Relaxed point defects in SrGeCuLiSe4 (I-4)

Each is one defect in a periodic cell, named by the atoms that it adds and removes. Nearby atoms may have rearranged, and its site needn't be the most stable one. Unless it was free, the lattice is the bulk crystal's, which may come from another functional.

One Se vacancy (Cu6Ge6Li6Se23Sr6, charge -2), loosely relaxed in r2SCAN:
47
Lattice="-6.7946 0 8.2987 -6.7946 0 -8.2987 -3.3973 -10.1918 -4.1493" pbc="T T T"
Se -8.814 -8.686 -9.538
Ge -10.108 -10.123 -8.202
Se -11.576 -8.853 -6.85
Se -8.755 -4.753 -6.789
Li -10.483 -6.593 -6.37
Cu -6.756 -3.392 -6.048
Se -5.48 -5.307 -5.393
Se -12.367 -5.232 -5.437
Se -8.007 -1.409 -5.39
Ge -7.018 -7.053 -4.452
Ge -13.617 -6.806 -4.199
Sr -10.151 -3.383 -4.038
Se -5.347 -8.105 -2.868
Se -12.137 -8.027 -2.807
Se -8.144 -5.397 -2.843
Se -12.151 -1.398 -2.777
Se -5.313 -1.235 -2.613
Li -13.475 -3.508 -2.285
Cu -3.129 -0.458 -2.26
Cu -10.044 -6.785 -2.211
Cu -3.434 -6.832 -2.183
Li -13.588 -10.168 -2.052
Li -6.759 -3.415 -2.145
Cu -10.25 -0.077 -2.057
Se -8.742 -8.819 -1.834
Se -11.466 -4.866 -1.352
Se -4.703 -4.885 -1.308
Se -1.916 -2.234 -1.29
Se -8.841 -1.976 -1.322
Sr -6.94 -6.869 -0.304
Ge -10.203 -3.398 0.003
Ge -10.182 -9.916 0.067
Sr -13.515 -6.664 0.062
Ge -3.384 -3.51 0.068
Sr -6.869 -0.105 0.159
Se -8.769 -4.732 1.328
Se -11.625 -2.056 1.334
Se -4.752 -2.132 1.409
Se -12.118 -8.698 1.769
Li -3.258 -0.008 2.002
Cu -6.882 -3.269 2.09
Li -10.323 -6.795 2.182
Se -8.093 -8.237 2.69
Se -8.174 -1.366 2.852
Sr -10.262 -10.176 4.018
Sr -10.191 -3.391 4.098
Se -8.264 -5.54 5.468

One Sr vacancy (Cu6Ge6Li6Se24Sr5, charge -2), relaxed in r2SCAN:
47
Lattice="-6.7946 0 8.2987 -6.7946 0 -8.2987 -3.3973 -10.1918 -4.1493" pbc="T T T"
Se -8.876 -8.699 -9.529
Se -8.754 -4.674 -6.98
Se -11.614 -8.918 -6.873
Cu -6.738 -10.139 -6.273
Li -10.157 -6.799 -6.295
Cu -6.813 -3.367 -6.194
Se -8.087 -8.217 -5.457
Se -12.258 -5.36 -5.542
Se -5.504 -5.372 -5.464
Se -8.111 -1.48 -5.382
Ge -13.605 -6.804 -4.227
Sr -10.207 -3.412 -4.163
Ge -6.769 -6.815 -4.076
Ge -6.792 -0.003 -4.124
Se -12.165 -8.065 -2.834
Se -5.319 -8.099 -2.762
Se -8.23 -5.472 -2.773
Se -5.344 -1.281 -2.749
Li -13.724 -10.135 -2.251
Cu -10.202 -6.782 -2.094
Cu -3.347 -6.794 -2.08
Li -6.807 -3.382 -2.093
Cu -10.245 -0.008 -2.109
Li -13.551 -3.265 -1.939
Se -8.87 -8.787 -1.446
Se -4.713 -4.857 -1.355
Se -2.08 -1.935 -1.39
Se -11.51 -4.809 -1.324
Se -8.916 -1.975 -1.303
Ge -3.381 -3.372 -0.084
Sr -6.805 -6.881 -0.001
Sr -13.577 -6.775 0.011
Sr -6.807 -0.004 -0.002
Ge -10.211 -3.404 0.077
Se -11.636 -8.868 1.227
Se -4.808 -2.102 1.316
Se -8.761 -4.772 1.358
Se -11.631 -2.123 1.426
Li -3.255 -0.046 1.885
Cu -6.819 -3.386 2.024
Li -10.227 -6.919 2.237
Se -8.13 -1.415 2.72
Se -8.129 -8.269 2.811
Ge -6.797 -0.002 4.077
Sr -10.179 -3.375 4.161
Se -5.329 -1.307 5.368
Se -8.169 -5.474 5.495

One Ge vacancy (Cu6Ge5Li6Se24Sr6, charge -4), relaxed in r2SCAN:
47
Lattice="-6.7946 0 8.2987 -6.7946 0 -8.2987 -3.3973 -10.1918 -4.1493" pbc="T T T"
Se -8.788 -8.813 -9.614
Sr -6.903 -6.893 -8.421
Sr -6.811 -0.014 -7.765
Se -11.638 -8.851 -6.986
Se -8.814 -4.827 -6.969
Li -10.297 -6.891 -6.363
Cu -13.547 -10.047 -6.333
Cu -6.918 -3.305 -6.117
Se -8.021 -8.203 -5.576
Se -12.331 -5.318 -5.516
Se -5.498 -5.304 -5.448
Se -8.193 -1.434 -5.448
Sr -10.123 -3.346 -4.3
Ge -13.609 -6.802 -4.169
Ge -6.793 -6.79 -4.137
Sr -3.433 -3.299 -4.003
Se -12.056 -8.096 -2.922
Se -8.221 -5.441 -2.803
Se -5.334 -1.386 -2.798
Se -5.405 -8.035 -2.682
Cu -10.174 -6.747 -2.156
Li -6.689 -3.35 -2.167
Li -13.606 -10.1 -2.054
Li -13.489 -3.352 -2.112
Cu -3.454 -0.123 -2.142
Cu -3.238 -6.902 -1.919
Se -8.983 -2.01 -1.461
Se -8.894 -8.735 -1.369
Se -11.533 -4.853 -1.315
Se -4.622 -4.919 -1.339
Se -1.918 -1.987 -1.238
Sr -6.808 -0.018 -0.491
Ge -10.192 -10.176 -0.019
Ge -10.195 -3.413 -0.002
Ge -3.37 -3.401 -0.006
Sr -6.729 -6.901 0.116
Se -11.663 -8.914 1.334
Se -8.753 -4.741 1.324
Se -4.9 -2.093 1.26
Se -11.561 -2.164 1.464
Cu -6.842 -3.361 2.022
Li -10.275 -6.777 2.097
Li -3.365 -0.087 2.179
Se -8.118 -1.413 2.787
Se -8.276 -8.2 2.906
Se -5.293 -1.26 5.438
Se -8.13 -5.381 5.482

One Ge vacancy (Cu6Ge5Li6Se24Sr6, charge -3, atomic moments summing to 0.8 μB), loosely relaxed in r2SCAN:
47
Lattice="-6.7946 0 8.2987 -6.7946 0 -8.2987 -3.3973 -10.1918 -4.1493" pbc="T T T"
Se -8.917 -8.553 -9.409
Sr -6.889 -0.052 -7.534
Li -9.857 -7.518 -7.232
Se -11.911 -8.867 -7.036
Se -8.884 -4.961 -7.042
Cu -6.932 -3.589 -6.2
Cu -13.786 -9.994 -6.147
Se -12.477 -5.419 -5.579
Se -7.915 -8.347 -5.523
Se -5.455 -5.433 -5.499
Se -8.147 -1.761 -5.275
Sr -10.24 -10.139 -4.46
Sr -10.3 -3.604 -4.399
Ge -13.652 -6.864 -4.128
Ge -6.784 -6.825 -4.123
Li -7.097 -2.611 -3.144
Se -5.055 -1.139 -3.14
Se -12.084 -8.071 -2.84
Se -8.192 -5.41 -2.848
Se -14.906 -5.394 -2.733
Se -5.376 -7.979 -2.596
Cu -10.143 -6.744 -2.209
Li -13.471 -3.285 -2.125
Cu -3.188 -0.177 -2.136
Cu -3.303 -6.65 -1.954
Se -4.671 -4.662 -1.536
Se -8.825 -8.718 -1.441
Se -11.483 -4.776 -1.418
Se -9.014 -1.844 -1.389
Se -1.855 -1.947 -1.148
Li -6.363 -10.103 -0.638
Ge -10.148 -10.174 -0.15
Sr -13.471 -6.79 -0.099
Sr -6.746 -6.646 -0.028
Ge -10.194 -3.353 -0.035
Ge -3.367 -3.398 -0.024
Se -11.558 -8.918 1.256
Se -8.813 -4.718 1.321
Se -4.891 -2.154 1.266
Se -11.65 -2.236 1.45
Li -10.209 -6.839 2.053
Cu -6.848 -3.387 2.055
Se -8.124 -1.392 2.684
Li -10.591 -0.213 3.024
Se -8.417 -8.291 3.121
Sr -10.151 -3.43 4.142
Se -5.236 -1.286 5.241

One interstitial Se atom (Cu6Ge6Li6Se25Sr6, charge -2), loosely relaxed in r2SCAN:
49
Lattice="-6.7946 0 8.2987 -6.7946 0 -8.2987 -3.3973 -10.1918 -4.1493" pbc="T T T"
Se -8.889 -8.764 -9.907
Ge -10.193 -10.078 -8.454
Sr -6.802 -0.173 -8.286
Se -11.396 -8.442 -7.238
Se -8.753 -4.675 -7.047
Cu -6.789 -10.171 -6.392
Cu -6.936 -3.24 -6.213
Li -10.098 -6.645 -6.102
Cu -12.985 -9.588 -6.016
Se -8.122 -8.228 -5.582
Se -12.341 -5.375 -5.61
Se -8.244 -1.32 -5.508
Se -5.702 -5.202 -5.36
Ge -13.643 -6.806 -4.25
Ge -6.921 -6.797 -4.165
Sr -10.375 -3.416 -4.142
Se -12.196 -8.207 -2.971
Se -5.341 -1.182 -2.995
Se -5.366 -8.079 -2.936
Li -6.583 -3.643 -2.858
Se -8.428 -5.586 -2.817
Cu -3.43 -6.781 -2.254
Li -6.827 -10.097 -2.079
Cu -10.409 -6.822 -2.119
Li -13.696 -3.461 -2.033
Se -9.258 -1.655 -1.858
Se -11.74 -4.935 -1.381
Se -4.717 -4.891 -1.414
Se -2.195 -1.977 -1.403
Se -8.908 -8.755 -1.331
Se -7.404 -2.795 -0.684
Sr -13.648 -6.865 -0.124
Ge -3.486 -3.411 -0.038
Sr -6.708 -0.019 -0.039
Sr -7.055 -6.551 0.078
Ge -10.142 -3.568 0.051
Se -11.65 -8.86 1.342
Se -11.685 -2.117 1.439
Se -4.768 -2.111 1.465
Cu -7.164 -3.35 1.736
Se -9.023 -5.055 1.853
Li -10.27 -0.054 1.869
Li -10.436 -6.91 2.563
Se -8.171 -1.34 2.735
Se -8.134 -8.353 2.796
Sr -10.153 -3.361 4.083
Ge -6.827 -0.014 4.151
Se -8.234 -5.53 5.49
Se -5.552 -1.401 5.537

One interstitial Se atom (Cu6Ge6Li6Se25Sr6, charge -1, atomic moments summing to 0.7 μB), loosely relaxed in r2SCAN:
49
Lattice="-6.7946 0 8.2987 -6.7946 0 -8.2987 -3.3973 -10.1918 -4.1493" pbc="T T T"
Se -8.887 -8.772 -9.876
Ge -10.19 -10.092 -8.426
Sr -6.829 -0.115 -8.315
Se -11.44 -8.509 -7.194
Se -8.757 -4.684 -7.039
Cu -6.938 -3.259 -6.221
Li -10.124 -6.667 -6.109
Cu -13.047 -9.626 -5.964
Se -8.115 -8.243 -5.592
Se -12.367 -5.342 -5.633
Se -8.217 -1.34 -5.494
Se -5.679 -5.211 -5.374
Ge -13.634 -6.786 -4.265
Ge -6.909 -6.806 -4.186
Sr -10.353 -3.415 -4.2
Se -12.193 -8.177 -2.989
Se -5.354 -1.209 -2.963
Se -5.361 -8.061 -2.917
Se -8.419 -5.588 -2.858
Li -6.577 -3.661 -2.843
Cu -3.399 -6.78 -2.239
Cu -3.393 0 -2.225
Li -6.805 -10.103 -2.095
Cu -10.374 -6.86 -2.124
Li -13.664 -3.447 -2.026
Se -9.382 -1.719 -1.739
Se -11.643 -4.92 -1.351
Se -4.7 -4.882 -1.42
Se -2.174 -1.982 -1.4
Se -8.907 -8.767 -1.349
Se -7.454 -2.847 -0.66
Sr -13.647 -6.865 -0.087
Sr -7.028 -6.566 0.009
Ge -3.47 -3.408 -0.039
Sr -6.701 -0.038 -0.043
Ge -10.241 -3.532 0.083
Se -11.651 -8.87 1.34
Se -11.685 -2.111 1.435
Se -4.756 -2.098 1.447
Se -9.073 -4.973 1.725
Cu -7.103 -3.331 1.774
Li -10.248 -0.03 1.894
Li -10.452 -6.879 2.509
Se -8.174 -1.346 2.742
Se -8.159 -8.283 2.763
Sr -10.149 -3.351 4.125
Ge -6.828 -0.009 4.143
Se -8.212 -5.512 5.478
Se -5.534 -1.391 5.517

One interstitial Sr atom (Cu6Ge6Li6Se24Sr7, charge +2), loosely relaxed in r2SCAN:
49
Lattice="-6.7946 0 8.2987 -6.7946 0 -8.2987 -3.3973 -10.1918 -4.1493" pbc="T T T"
Se -8.951 -8.709 -9.689
Sr -10.237 -6.808 -7.615
Se -11.915 -9.153 -7.071
Se -8.531 -4.466 -7.144
Cu -6.888 -10.112 -6.374
Cu -6.602 -3.265 -6.312
Se -8.104 -1.443 -5.679
Se -8.261 -8.191 -5.557
Se -5.536 -5.345 -5.599
Se -12.197 -5.441 -5.547
Li -10.24 -6.821 -4.287
Ge -6.863 -6.763 -4.263
Ge -6.881 -0.063 -4.258
Ge -13.589 -6.865 -4.239
Sr -10.228 -3.252 -4.212
Se -12.088 -8.125 -2.896
Se -5.431 -8.078 -2.924
Se -8.352 -5.527 -2.903
Se -5.402 -1.296 -2.896
Cu -3.434 -6.782 -2.49
Li -6.821 -3.445 -2.244
Li -13.566 -10.171 -2.062
Cu -10.406 -0.211 -2.07
Li -13.712 -3.443 -1.987
Cu -10.234 -6.843 -1.734
Se -2.207 -1.92 -1.529
Se -8.957 -8.863 -1.409
Se -4.741 -4.902 -1.39
Se -11.465 -4.806 -1.412
Se -8.872 -2.046 -1.433
Sr -7.089 -6.853 -0.102
Sr -13.378 -6.785 -0.107
Ge -3.41 -3.344 -0.127
Sr -6.826 -0.202 -0.064
Ge -10.153 -3.409 -0.028
Se -11.637 -8.902 1.347
Se -4.839 -2.159 1.328
Se -11.52 -2.013 1.283
Se -8.79 -4.733 1.378
Cu -6.806 -3.444 1.992
Li -3.403 -0.019 1.952
Li -10.215 -6.82 2.185
Se -8.113 -8.298 2.735
Se -8.14 -1.484 2.732
Sr -10.213 -3.396 4.074
Ge -6.882 -0.076 4.115
Se -8.207 -5.538 5.413
Se -5.521 -1.414 5.503
Sr -6.851 -0.061 8.218

One interstitial Cu atom (Cu7Ge6Li6Se24Sr6, charge +1), relaxed in r2SCAN:
49
Lattice="-6.7946 0 8.2987 -6.7946 0 -8.2987 -3.3973 -10.1918 -4.1493" pbc="T T T"
Se -8.83 -8.838 -9.72
Sr -6.865 -6.818 -8.295
Cu -10.848 -6.402 -7.537
Se -11.489 -8.736 -6.992
Se -8.909 -4.84 -6.883
Cu -13.52 -10.065 -6.267
Cu -6.859 -3.401 -6.098
Se -12.308 -5.381 -5.563
Se -8.077 -8.304 -5.465
Se -5.532 -5.357 -5.503
Se -8.138 -1.428 -5.507
Li -10.116 -6.793 -4.93
Ge -13.65 -6.803 -4.21
Ge -6.783 -6.838 -4.151
Ge -6.76 -0.019 -4.182
Sr -10.279 -3.301 -4.135
Se -12.129 -8.095 -2.932
Se -8.327 -5.536 -2.884
Se -5.386 -1.359 -2.786
Se -5.362 -8.067 -2.735
Li -6.903 -3.435 -2.163
Li -6.82 -10.151 -2.145
Cu -10.269 -6.784 -2.061
Li -13.59 -3.396 -2.135
Cu -3.402 -0.076 -2.068
Cu -3.351 -6.837 -1.876
Se -8.988 -8.802 -1.432
Se -11.551 -4.831 -1.369
Se -8.941 -1.919 -1.426
Se -2.099 -2.031 -1.342
Se -4.736 -4.93 -1.219
Sr -7.036 -6.876 -0.068
Ge -10.248 -3.364 -0.052
Ge -3.416 -3.398 0.049
Sr -6.797 -0.121 -0.016
Sr -0.039 -0.002 -0.015
Se -11.678 -8.912 1.346
Se -8.782 -4.659 1.285
Se -11.658 -2.11 1.345
Se -4.818 -2.088 1.404
Li -10.257 -6.772 1.983
Cu -6.814 -3.384 2.021
Li -10.157 -0.045 1.952
Se -8.16 -8.222 2.742
Se -8.142 -1.472 2.793
Sr -10.2 -3.425 4.106
Ge -6.86 -0.014 4.13
Se -8.228 -5.51 5.508
Se -5.393 -1.233 5.513

One interstitial Ge atom (Cu6Ge7Li6Se24Sr6, charge +2), relaxed in r2SCAN:
49
Lattice="-6.7946 0 8.2987 -6.7946 0 -8.2987 -3.3973 -10.1918 -4.1493" pbc="T T T"
Se -8.884 -8.741 -9.609
Sr -6.771 -6.797 -8.259
Se -11.588 -8.897 -6.954
Se -8.675 -4.712 -6.82
Cu -13.584 -10.161 -6.518
Cu -6.753 -10.181 -6.479
Li -10.15 -6.787 -6.162
Cu -6.588 -3.589 -6.229
Se -12.251 -5.344 -5.462
Se -8.099 -8.35 -5.358
Se -5.417 -5.527 -5.363
Se -7.94 -1.575 -5.424
Sr -16.814 -10.154 -4.087
Ge -13.605 -6.767 -4.129
Sr -3.402 -3.443 -4.107
Ge -6.709 -0.038 -4.107
Ge -6.83 -6.865 -4.021
Sr -10.176 -3.51 -4.015
Se -12.179 -8.063 -2.761
Se -8.202 -5.527 -2.655
Se -5.305 -1.307 -2.719
Se -5.436 -8.237 -2.603
Cu -10.321 -6.651 -2.078
Li -13.631 -3.402 -2.056
Li -6.798 -3.392 -2.063
Li -13.574 -10.183 -1.908
Cu -3.45 -6.775 -1.894
Se -8.909 -1.963 -1.367
Se -9.004 -8.659 -1.338
Se -11.563 -4.759 -1.272
Se -4.669 -4.771 -1.238
Se -2.043 -1.877 -1.22
Ge -10.224 -10.171 0.009
Ge -10.185 -3.365 0.04
Sr -6.805 -6.679 0.102
Ge -3.289 -3.391 0.116
Sr -6.945 -0.038 0.086
Li -3.41 -0.025 0.262
Se -11.6 -8.886 1.406
Se -8.761 -4.644 1.413
Se -11.593 -2.105 1.454
Se -4.673 -1.986 1.506
Li -10.126 -6.79 2.022
Cu -6.739 -3.376 2.184
Se -8.065 -8.201 2.774
Se -8.092 -1.456 2.84
Ge -3.335 -0.022 3.267
Se -5.357 -1.283 5.493
Se -8.236 -5.505 5.562

One interstitial Ge atom (Cu6Ge7Li6Se24Sr6, charge +1, atomic moments summing to 0.6 μB), relaxed in r2SCAN:
49
Lattice="-6.7946 0 8.2987 -6.7946 0 -8.2987 -3.3973 -10.1918 -4.1493" pbc="T T T"
Se -8.853 -8.766 -9.6
Sr -6.788 -6.779 -8.253
Se -11.468 -8.863 -6.815
Se -8.676 -4.727 -6.835
Cu -13.564 -10.083 -6.617
Cu -6.628 -3.552 -6.205
Li -10.07 -6.772 -6.056
Se -12.241 -5.323 -5.492
Se -5.428 -5.526 -5.373
Se -7.954 -1.522 -5.413
Se -8.077 -8.379 -5.344
Ge -13.591 -6.751 -4.152
Sr -3.401 -3.475 -4.09
Sr -10.166 -3.446 -4.051
Ge -6.716 -0.019 -4.066
Ge -6.82 -6.888 -4.016
Se -12.174 -8.068 -2.795
Se -14.994 -5.501 -2.745
Se -8.23 -5.548 -2.681
Se -5.303 -1.343 -2.728
Se -5.502 -8.339 -2.588
Cu -3.339 -0.054 -2.292
Cu -10.368 -6.596 -2.144
Li -6.808 -3.439 -2.098
Li -13.647 -3.372 -2.043
Cu -3.39 -6.845 -1.913
Se -4.713 -4.921 -1.438
Se -8.907 -1.937 -1.392
Se -9.09 -8.605 -1.292
Se -11.577 -4.728 -1.279
Se -2.057 -1.929 -1.209
Ge -6.876 -10.115 -0.922
Ge -10.157 -3.358 0.02
Ge -10.257 -10.16 0.063
Sr -6.744 -6.748 0.089
Ge -3.427 -3.471 0.086
Sr -6.903 -0.058 0.119
Sr -13.432 -0.003 0.068
Li -3.358 -0.095 0.276
Se -11.631 -8.859 1.44
Se -8.7 -4.626 1.37
Se -11.575 -2.126 1.459
Se -4.608 -1.875 1.617
Li -10.112 -6.766 1.984
Cu -6.688 -3.307 2.2
Li -10.178 -0.002 2.218
Se -8.073 -8.18 2.77
Se -8.117 -1.439 2.875
Se -5.379 -1.26 5.543

Se in place of one Li atom (Cu6Ge6Li5Se25Sr6, charge +1), loosely relaxed in r2SCAN:
48
Lattice="-6.7946 0 8.2987 -6.7946 0 -8.2987 -3.3973 -10.1918 -4.1493" pbc="T T T"
Se -8.936 -8.755 -9.659
Sr -6.864 -6.794 -8.279
Sr -6.801 -0.024 -8.288
Se -11.694 -9.045 -6.853
Se -8.758 -4.562 -6.673
Se -10.227 -6.704 -6.177
Cu -6.627 -3.258 -6.018
Se -12.435 -5.331 -5.662
Se -7.972 -8.279 -5.609
Se -5.48 -5.328 -5.517
Se -8.127 -1.468 -5.38
Ge -13.601 -6.84 -4.186
Ge -6.794 -6.78 -4.175
Sr -10.202 -10.129 -4.13
Ge -6.77 -0.004 -4.106
Sr -10.25 -3.465 -4.038
Se -5.36 -8.103 -2.833
Se -12.143 -8.035 -2.785
Se -8.18 -5.5 -2.76
Se -5.307 -1.288 -2.752
Cu -3.244 -0.15 -2.173
Li -13.594 -10.083 -2.112
Cu -10.164 -6.752 -2.056
Cu -3.411 -6.785 -2.103
Li -13.603 -3.459 -2.059
Li -6.752 -3.394 -2.069
Cu -10.319 -0.17 -1.957
Se -8.879 -8.76 -1.352
Se -11.519 -4.845 -1.277
Se -4.668 -4.844 -1.319
Se -2.033 -2.062 -1.258
Se -8.872 -2.015 -1.304
Ge -10.192 -10.183 -0.005
Sr -6.763 -6.831 -0.028
Ge -10.202 -3.406 0.049
Ge -3.437 -3.408 0.081
Se -11.605 -8.895 1.381
Se -8.759 -4.711 1.388
Se -4.874 -2.09 1.42
Se -11.547 -2.013 1.397
Cu -6.975 -3.176 1.893
Li -10.182 -6.813 2.111
Li -3.397 -0.017 2.1
Se -8.095 -8.298 2.772
Se -8.198 -1.319 2.807
Sr -10.171 -3.385 4.173
Se -8.224 -5.513 5.467
Se -5.449 -1.377 5.507

Se in place of one Li atom (Cu6Ge6Li5Se25Sr6, charge -1), relaxed in r2SCAN:
48
Lattice="-6.7946 0 8.2987 -6.7946 0 -8.2987 -3.3973 -10.1918 -4.1493" pbc="T T T"
Se -8.807 -9.073 -9.878
Sr -7.124 -6.967 -8.185
Se -10.214 -6.792 -7.338
Se -11.655 -9.134 -7.094
Se -8.913 -4.602 -6.896
Cu -6.651 -3.436 -6.146
Se -5.466 -5.398 -5.476
Se -8.11 -1.636 -5.518
Se -7.892 -8.412 -5.254
Se -12.516 -5.123 -5.214
Ge -6.728 -0.161 -4.283
Sr -10.207 -10.125 -4.176
Sr -10.215 -3.48 -4.059
Ge -13.698 -6.766 -4.031
Ge -6.688 -6.835 -4.021
Se -12.18 -8.075 -2.776
Se -5.299 -1.249 -2.782
Se -8.154 -5.507 -2.725
Se -5.201 -8.047 -2.629
Li -13.588 -3.569 -2.274
Li -6.866 -3.246 -2.23
Li -6.764 -10.114 -2.067
Cu -10.174 -6.779 -2.083
Cu -10.293 -0.06 -2.031
Cu -3.213 -0.046 -1.967
Se -4.84 -4.521 -1.464
Cu -3.482 -6.749 -1.422
Se -1.994 -2.006 -1.377
Se -8.819 -8.67 -1.282
Se -11.554 -4.919 -1.296
Se -8.922 -1.978 -1.35
Ge -10.165 -10.112 -0.009
Ge -10.206 -3.471 -0.025
Ge -3.491 -3.252 -0.035
Sr -6.523 -6.657 0.126
Se -11.559 -2.111 1.319
Se -11.575 -8.826 1.362
Se -8.741 -4.683 1.354
Se -4.867 -2.003 1.411
Li -10.152 -6.771 1.946
Li -10.118 -0.057 1.861
Cu -6.918 -3.255 2.203
Se -8.065 -8.212 2.785
Se -8.137 -1.309 2.798
Sr -10.18 -3.38 4.146
Se -5.427 -1.327 5.497
Se -8.395 -5.595 5.687
Sr -6.783 0 8.238

Se in place of one Li atom (Cu6Ge6Li5Se25Sr6, charge -3), loosely relaxed in r2SCAN:
48
Lattice="-6.7946 0 8.2987 -6.7946 0 -8.2987 -3.3973 -10.1918 -4.1493" pbc="T T T"
Se -9.031 -8.722 -9.535
Sr -6.782 -0.165 -8.242
Se -11.842 -8.973 -7
Se -8.559 -4.587 -7.031
Cu -6.648 -3.312 -6.403
Se -5.424 -5.38 -5.55
Se -7.873 -8.319 -5.525
Se -8.139 -1.492 -5.487
Se -12.468 -5.559 -5.43
Se -10.335 -6.649 -4.85
Sr -10.393 -9.832 -4.251
Ge -6.68 -6.826 -4.143
Sr -10.088 -3.621 -4.098
Ge -6.923 -0.013 -4.124
Ge -13.838 -6.954 -4.018
Se -5.292 -8.179 -2.804
Se -5.302 -1.202 -2.835
Se -12.552 -8.315 -2.619
Se -7.836 -5.387 -2.638
Cu -10.081 -6.468 -2.487
Li -13.643 -3.47 -2.351
Cu -10.213 -0.247 -2.196
Cu -3.238 -0.022 -2.17
Cu -3.581 -6.737 -1.969
Li -6.65 -3.203 -1.963
Li -6.831 -10.163 -1.909
Se -11.733 -4.887 -1.686
Se -8.926 -8.595 -1.482
Se -2.059 -1.986 -1.468
Se -8.792 -2.048 -1.369
Se -4.738 -4.742 -1.23
Ge -10.138 -10.084 -0.1
Sr -13.604 -6.769 -0.045
Ge -10.148 -3.699 -0.018
Ge -3.308 -3.36 0.024
Sr -6.785 -6.779 0.061
Se -11.545 -8.838 1.314
Se -11.541 -2.045 1.346
Se -4.784 -2.046 1.363
Se -8.417 -4.834 1.774
Cu -6.806 -3.138 1.985
Li -10.083 -6.802 2.224
Li -10.46 -0.043 2.321
Se -8.192 -8.409 2.829
Se -8.144 -1.278 2.754
Sr -10.194 -3.373 4.029
Se -5.376 -1.356 5.344
Se -8.436 -5.534 5.55

Se in place of one Li atom (Cu6Ge6Li5Se25Sr6, charge -2, atomic moments summing to 0.7 μB), loosely relaxed in r2SCAN:
48
Lattice="-6.7946 0 8.2987 -6.7946 0 -8.2987 -3.3973 -10.1918 -4.1493" pbc="T T T"
Se -8.755 -9.078 -9.864
Sr -7.187 -6.924 -8.175
Se -10.162 -6.804 -7.533
Se -11.796 -9.189 -6.928
Se -8.742 -4.443 -6.864
Cu -6.607 -3.371 -6.167
Se -5.5 -5.4 -5.458
Se -8.043 -1.577 -5.49
Se -7.917 -8.387 -5.268
Se -12.464 -5.171 -5.265
Sr -10.223 -10.135 -4.214
Ge -6.772 -0.032 -4.206
Sr -10.192 -3.461 -4.119
Sr -3.408 -3.365 -4.141
Ge -13.688 -6.764 -4.047
Ge -6.706 -6.848 -3.997
Se -12.17 -8.093 -2.805
Se -5.328 -1.209 -2.763
Se -8.17 -5.492 -2.723
Se -5.2 -8.065 -2.63
Li -6.876 -3.213 -2.253
Li -13.613 -3.568 -2.213
Cu -10.175 -6.779 -2.093
Cu -10.371 -0.136 -2.079
Li -6.751 -10.142 -2.032
Cu -3.25 -0.023 -1.97
Cu -3.479 -6.698 -1.559
Se -4.855 -4.47 -1.467
Se -8.968 -2.023 -1.359
Se -2.02 -1.98 -1.383
Se -8.829 -8.682 -1.279
Se -11.581 -4.956 -1.287
Ge -10.175 -10.126 -0.01
Ge -10.195 -3.543 -0.012
Ge -3.446 -3.271 0.001
Sr -13.582 -0.033 0.004
Sr -6.417 -6.692 0.154
Se -11.603 -8.828 1.337
Se -11.516 -2.128 1.321
Se -8.721 -4.742 1.383
Se -4.859 -1.988 1.398
Li -10.099 -0.068 1.877
Li -10.168 -6.791 1.99
Cu -6.885 -3.295 2.208
Se -8.082 -8.23 2.807
Se -8.12 -1.344 2.787
Se -5.469 -1.38 5.493
Se -8.391 -5.559 5.638

Se in place of one Sr atom (Cu6Ge6Li6Se25Sr5, charge -2), loosely relaxed in r2SCAN:
48
Lattice="-6.7946 0 8.2987 -6.7946 0 -8.2987 -3.3973 -10.1918 -4.1493" pbc="T T T"
Se -8.877 -8.732 -9.591
Sr -6.843 -6.736 -8.337
Se -11.573 -8.92 -6.865
Se -8.756 -4.633 -6.917
Li -10.257 -6.679 -6.424
Cu -6.712 -3.392 -6.148
Cu -6.718 -9.684 -6.014
Se -12.287 -5.377 -5.561
Se -8.266 -7.954 -5.479
Se -5.473 -5.382 -5.496
Se -7.981 -1.682 -5.035
Sr -10.096 -10.186 -4.163
Ge -13.568 -6.852 -4.228
Ge -6.827 -6.715 -4.095
Sr -10.249 -3.498 -4.095
Ge -6.673 -0.007 -4.031
Se -12.113 -8.089 -2.843
Se -5.297 -8.019 -2.777
Se -8.191 -5.427 -2.665
Se -5.1 -1.144 -2.659
Li -13.687 -10.136 -2.323
Li -6.8 -3.213 -2.342
Cu -10.132 -6.846 -2.124
Cu -3.231 -6.763 -2.109
Cu -10.21 -0.04 -2.112
Li -13.403 -3.329 -1.925
Se -8.771 -8.849 -1.492
Se -2.013 -2.244 -1.526
Se -4.721 -4.965 -1.375
Se -11.458 -4.847 -1.326
Se -8.889 -1.962 -1.273
Ge -3.387 -3.475 -0.099
Se -1.942 -0.002 0.035
Sr -6.857 -6.886 0.063
Ge -10.202 -3.399 0.072
Se -11.611 -8.742 1.017
Se -4.864 -2.23 1.263
Se -8.812 -4.799 1.386
Se -11.643 -2.08 1.355
Cu -6.876 -3.431 1.993
Li -3.263 -0.352 2.095
Li -10.235 -7.002 2.267
Se -8.115 -1.426 2.673
Se -8.104 -8.316 2.817
Ge -6.786 -0.002 4.017
Sr -10.163 -3.379 4.076
Se -8.115 -5.465 5.445
Se -5.333 -1.298 5.351
